Relaxed structures from a DFT study of NbF4 adsorbed on Si-terminated NbSi2(10-12)

They can include metastable forms and reference structures, such as a clean host or a free molecule. Learned potentials proposed many of the starting structures, and made any amorphous part.

A slab (F4Nb28Si60), relaxed in rev-vdW-DF2 with the first 45 atoms held:
92
Lattice="14.3393 0 0 -4.658 10.7008 0 0 0 22.5" pbc="T T F"
Si 10.837 1.617 6
Si 6.56 2.243 6.037
Si -0.275 5.184 6
Si 9.787 5.81 6.037
Si 2.952 8.751 6
Si -1.325 9.377 6.037
Si 13.782 0.504 6.487
Si 2.67 4.071 6.487
Si 5.897 7.638 6.487
Nb 8.364 0.541 6.881
Si 4.105 1.081 6.863
Nb 11.592 4.108 6.881
Si 7.332 4.648 6.863
Nb 0.479 7.674 6.881
Si 10.559 8.215 6.863
Nb 0.284 2.986 7.313
Nb 3.511 6.553 7.313
Nb 6.738 10.12 7.313
Nb 1.702 0.082 7.744
Nb 4.929 3.648 7.744
Nb 8.156 7.215 7.744
Si 9.119 3.031 7.763
Si -1.993 6.598 7.763
Si 1.234 10.165 7.763
Si 12.238 1.901 8.138
Si 1.126 5.468 8.138
Si 4.353 9.035 8.138
Si 6.803 2.023 8.588
Si 2.526 2.649 8.626
Si 10.03 5.59 8.588
Si 5.753 6.216 8.626
Si -1.082 9.157 8.588
Si 8.981 9.783 8.626
Si 9.748 0.911 9.076
Si -1.364 4.478 9.076
Si 1.863 8.045 9.076
Nb 4.331 0.947 9.47
Si 0.071 1.487 9.451
Nb 7.558 4.514 9.47
Si 3.298 5.054 9.451
Nb 10.785 8.081 9.47
Si 6.525 8.621 9.451
Nb 10.589 3.393 9.901
Nb -0.523 6.96 9.901
Nb 2.704 10.526 9.901
Nb 12.012 0.491 10.323
Si 5.087 3.418 10.318
Nb 0.896 4.064 10.299
Si 8.331 6.989 10.334
Nb 4.104 7.63 10.301
Si -2.78 10.565 10.324
Si 8.226 2.298 10.714
Si 11.444 5.872 10.721
Si 0.34 9.432 10.708
Si 2.744 2.432 11.234
Si 12.821 3.064 11.154
Si 5.906 5.971 11.188
Si 1.718 6.628 11.168
Si 4.952 10.212 11.207
Si 9.174 9.569 11.268
Si 5.721 1.326 11.71
Si 8.937 4.883 11.72
Si -2.187 8.424 11.741
Nb 0.331 1.441 11.995
Nb 3.521 4.943 12.039
Nb 6.75 8.503 12.073
Si -0.641 5.47 12.205
Si 2.562 9.037 12.182
Si 10.463 1.886 12.255
Nb 3.384 0.201 12.402
Nb 6.576 3.756 12.406
Nb 9.776 7.331 12.458
Si 12.359 0.344 12.917
Nb 7.977 0.874 12.874
Si 1.156 3.847 12.934
Nb 11.197 4.45 12.867
Si 4.354 7.359 12.931
Nb 0.077 8.024 12.864
Si 7.301 6.171 13.125
Si 4.182 2.633 13.207
Si -3.637 9.933 13.175
Si 13.037 2.826 13.571
Si 8.92 3.287 13.614
Si 1.737 6.219 13.572
Si -2.163 6.818 13.609
Si 4.898 9.655 13.625
Si 1.047 10.424 13.601
F 9.225 7.531 14.732
Nb 7.874 8.978 14.708
F 9.96 9.884 14.757
F 6.625 7.93 15.675
F 7.533 10.424 15.874

A slab (F4Nb28Si60), relaxed in rev-vdW-DF2 with the first 45 atoms held:
92
Lattice="14.3393 0 0 -4.658 10.7008 0 0 0 22.5" pbc="T T F"
Si 10.837 1.617 6
Si 6.56 2.243 6.037
Si -0.275 5.184 6
Si 9.787 5.81 6.037
Si 2.952 8.751 6
Si -1.325 9.377 6.037
Si 13.782 0.504 6.487
Si 2.67 4.071 6.487
Si 5.897 7.638 6.487
Nb 8.364 0.541 6.881
Si 4.105 1.081 6.863
Nb 11.592 4.108 6.881
Si 7.332 4.648 6.863
Nb 0.479 7.674 6.881
Si 10.559 8.215 6.863
Nb 0.284 2.986 7.313
Nb 3.511 6.553 7.313
Nb 6.738 10.12 7.313
Nb 1.702 0.082 7.744
Nb 4.929 3.648 7.744
Nb 8.156 7.215 7.744
Si 9.119 3.031 7.763
Si -1.993 6.598 7.763
Si 1.234 10.165 7.763
Si 12.238 1.901 8.138
Si 1.126 5.468 8.138
Si 4.353 9.035 8.138
Si 6.803 2.023 8.588
Si 2.526 2.649 8.626
Si 10.03 5.59 8.588
Si 5.753 6.216 8.626
Si -1.082 9.157 8.588
Si 8.981 9.783 8.626
Si 9.748 0.911 9.076
Si -1.364 4.478 9.076
Si 1.863 8.045 9.076
Nb 4.331 0.947 9.47
Si 0.071 1.487 9.451
Nb 7.558 4.514 9.47
Si 3.298 5.054 9.451
Nb 10.785 8.081 9.47
Si 6.525 8.621 9.451
Nb 10.589 3.393 9.901
Nb -0.523 6.96 9.901
Nb 2.704 10.526 9.901
Nb 12.01 0.498 10.313
Si 5.083 3.423 10.327
Nb 0.894 4.055 10.308
Si 8.307 6.999 10.32
Nb 4.119 7.627 10.309
Si -2.794 10.559 10.323
Si 8.218 2.298 10.711
Si 11.445 5.884 10.696
Si 0.333 9.435 10.715
Si 12.853 3.067 11.143
Si 1.723 6.636 11.185
Si 4.946 10.197 11.181
Si 2.728 2.431 11.261
Si 5.952 5.998 11.255
Si 9.176 9.57 11.266
Si 5.709 1.326 11.713
Si 8.932 4.91 11.703
Si -2.176 8.461 11.707
Nb 0.31 1.38 12.038
Nb 3.532 4.946 12.043
Nb 6.763 8.515 12.038
Si 10.451 1.867 12.197
Si -0.647 5.468 12.187
Si 2.574 9.032 12.22
Nb 3.358 0.202 12.412
Nb 6.591 3.776 12.417
Nb 9.812 7.339 12.394
Si 12.245 0.248 12.938
Nb 7.967 0.877 12.868
Si 1.13 3.811 12.94
Nb 11.215 4.435 12.857
Si 4.382 7.359 12.945
Nb 0.071 8.011 12.87
Si 4.205 2.635 13.213
Si 7.412 6.208 13.214
Si -3.673 9.759 13.211
Si 12.892 2.584 13.607
Si 8.931 3.278 13.565
Si 1.706 6.179 13.588
Si -2.189 6.823 13.608
Si 4.933 9.734 13.584
Si 1.03 10.43 13.607
F 13.054 2.523 15.322
Nb 11.409 4.128 15.576
F 10.561 2.545 16.121
F -1.405 5.025 16.193
F 10.151 5.328 16.258

A slab (F4Nb28Si60), relaxed in rev-vdW-DF2 with the first 45 atoms held:
92
Lattice="14.3393 0 0 -4.658 10.7008 0 0 0 22.5" pbc="T T F"
Si 10.837 1.617 6
Si 6.56 2.243 6.037
Si -0.275 5.184 6
Si 9.787 5.81 6.037
Si 2.952 8.751 6
Si -1.325 9.377 6.037
Si 13.782 0.504 6.487
Si 2.67 4.071 6.487
Si 5.897 7.638 6.487
Nb 8.364 0.541 6.881
Si 4.105 1.081 6.863
Nb 11.592 4.108 6.881
Si 7.332 4.648 6.863
Nb 0.479 7.674 6.881
Si 10.559 8.215 6.863
Nb 0.284 2.986 7.313
Nb 3.511 6.553 7.313
Nb 6.738 10.12 7.313
Nb 1.702 0.082 7.744
Nb 4.929 3.648 7.744
Nb 8.156 7.215 7.744
Si 9.119 3.031 7.763
Si -1.993 6.598 7.763
Si 1.234 10.165 7.763
Si 12.238 1.901 8.138
Si 1.126 5.468 8.138
Si 4.353 9.035 8.138
Si 6.803 2.023 8.588
Si 2.526 2.649 8.626
Si 10.03 5.59 8.588
Si 5.753 6.216 8.626
Si -1.082 9.157 8.588
Si 8.981 9.783 8.626
Si 9.748 0.911 9.076
Si -1.364 4.478 9.076
Si 1.863 8.045 9.076
Nb 4.331 0.947 9.47
Si 0.071 1.487 9.451
Nb 7.558 4.514 9.47
Si 3.298 5.054 9.451
Nb 10.785 8.081 9.47
Si 6.525 8.621 9.451
Nb 10.589 3.393 9.901
Nb -0.523 6.96 9.901
Nb 2.704 10.526 9.901
Nb 12.012 0.486 10.341
Si 5.088 3.422 10.321
Nb 0.891 4.063 10.297
Nb 4.104 7.621 10.324
Si -2.779 10.569 10.326
Si 8.317 6.989 10.35
Si 8.223 2.302 10.719
Si 11.458 5.862 10.702
Si 0.34 9.438 10.711
Si 5.988 5.983 11.083
Si 2.738 2.439 11.241
Si 12.815 3.052 11.153
Si 1.727 6.621 11.169
Si 4.946 10.222 11.21
Si 9.163 9.551 11.288
Si 5.712 1.34 11.717
Si 8.935 4.868 11.679
Si -2.178 8.415 11.738
Nb 0.319 1.428 12.004
Nb 3.553 4.948 12.058
Nb 6.729 8.485 12.052
Si -0.629 5.458 12.189
Si 2.545 9.064 12.165
Si 10.441 1.887 12.259
Nb 3.371 0.203 12.412
Nb 6.555 3.797 12.433
Nb 9.845 7.298 12.423
Nb 7.968 0.882 12.869
Si 1.169 3.864 12.931
Nb 11.197 4.458 12.862
Nb 0.09 8.026 12.868
Si 12.332 0.304 12.989
Si 4.364 7.354 12.978
Si 4.177 2.612 13.218
Si -3.658 9.939 13.183
Si 6.546 6.212 13.48
Si 13.046 2.832 13.572
Si 8.906 3.312 13.622
Si 1.791 6.262 13.578
Si -2.106 6.788 13.608
Si 4.81 9.645 13.621
Si 1.042 10.432 13.606
F 9.314 7.358 14.54
Nb 7.89 8.77 14.524
F 9.823 9.789 14.765
F 6.803 6.876 15.109
F 6.829 9.467 15.915

A slab (F4Nb28Si60), relaxed in rev-vdW-DF2 with the first 45 atoms held:
92
Lattice="14.3393 0 0 -4.658 10.7008 0 0 0 22.5" pbc="T T F"
Si 10.837 1.617 6
Si 6.56 2.243 6.037
Si -0.275 5.184 6
Si 9.787 5.81 6.037
Si 2.952 8.751 6
Si -1.325 9.377 6.037
Si 13.782 0.504 6.487
Si 2.67 4.071 6.487
Si 5.897 7.638 6.487
Nb 8.364 0.541 6.881
Si 4.105 1.081 6.863
Nb 11.592 4.108 6.881
Si 7.332 4.648 6.863
Nb 0.479 7.674 6.881
Si 10.559 8.215 6.863
Nb 0.284 2.986 7.313
Nb 3.511 6.553 7.313
Nb 6.738 10.12 7.313
Nb 1.702 0.082 7.744
Nb 4.929 3.648 7.744
Nb 8.156 7.215 7.744
Si 9.119 3.031 7.763
Si -1.993 6.598 7.763
Si 1.234 10.165 7.763
Si 12.238 1.901 8.138
Si 1.126 5.468 8.138
Si 4.353 9.035 8.138
Si 6.803 2.023 8.588
Si 2.526 2.649 8.626
Si 10.03 5.59 8.588
Si 5.753 6.216 8.626
Si -1.082 9.157 8.588
Si 8.981 9.783 8.626
Si 9.748 0.911 9.076
Si -1.364 4.478 9.076
Si 1.863 8.045 9.076
Nb 4.331 0.947 9.47
Si 0.071 1.487 9.451
Nb 7.558 4.514 9.47
Si 3.298 5.054 9.451
Nb 10.785 8.081 9.47
Si 6.525 8.621 9.451
Nb 10.589 3.393 9.901
Nb -0.523 6.96 9.901
Nb 2.704 10.526 9.901
Si 5.081 3.414 10.313
Nb 0.898 4.058 10.337
Si 8.285 6.98 10.309
Nb 4.11 7.631 10.302
Si -2.786 10.585 10.321
Nb 12.021 0.54 10.444
Si 8.182 2.304 10.698
Si 11.438 5.862 10.741
Si 0.339 9.442 10.749
Si 9.291 9.564 11.09
Si 12.869 3.148 11.196
Si 5.948 5.986 11.223
Si 1.728 6.63 11.176
Si 4.968 10.222 11.212
Si 2.741 2.433 11.251
Si -2.106 8.463 11.649
Si 5.699 1.329 11.705
Si 8.958 4.894 11.722
Nb 0.357 1.382 12.025
Nb 3.541 4.935 12.011
Nb 6.736 8.48 12.047
Si 10.289 1.907 12.118
Si -0.683 5.453 12.071
Si 2.578 9.025 12.251
Nb 3.353 0.207 12.419
Nb 6.582 3.772 12.392
Nb 9.745 7.382 12.398
Nb 7.936 0.894 12.879
Si 4.376 7.381 12.905
Si 1.107 3.919 13.048
Nb 11.241 4.465 12.96
Nb 0.114 7.957 12.957
Si 12.399 1.888 13.198
Si 4.188 2.64 13.214
Si 7.39 6.176 13.201
Si 8.264 10.259 13.18
Si -3.632 9.782 13.262
Si 8.873 3.305 13.616
Si -2.426 6.984 13.566
Si 4.87 9.727 13.6
Si 1.017 10.454 13.607
Si 2.093 6.244 13.731
Nb -0.552 5.641 14.66
F 12.258 4.266 14.91
F -0.054 7.559 15.178
F 2.603 6.222 15.283
F 0.092 5.043 16.347
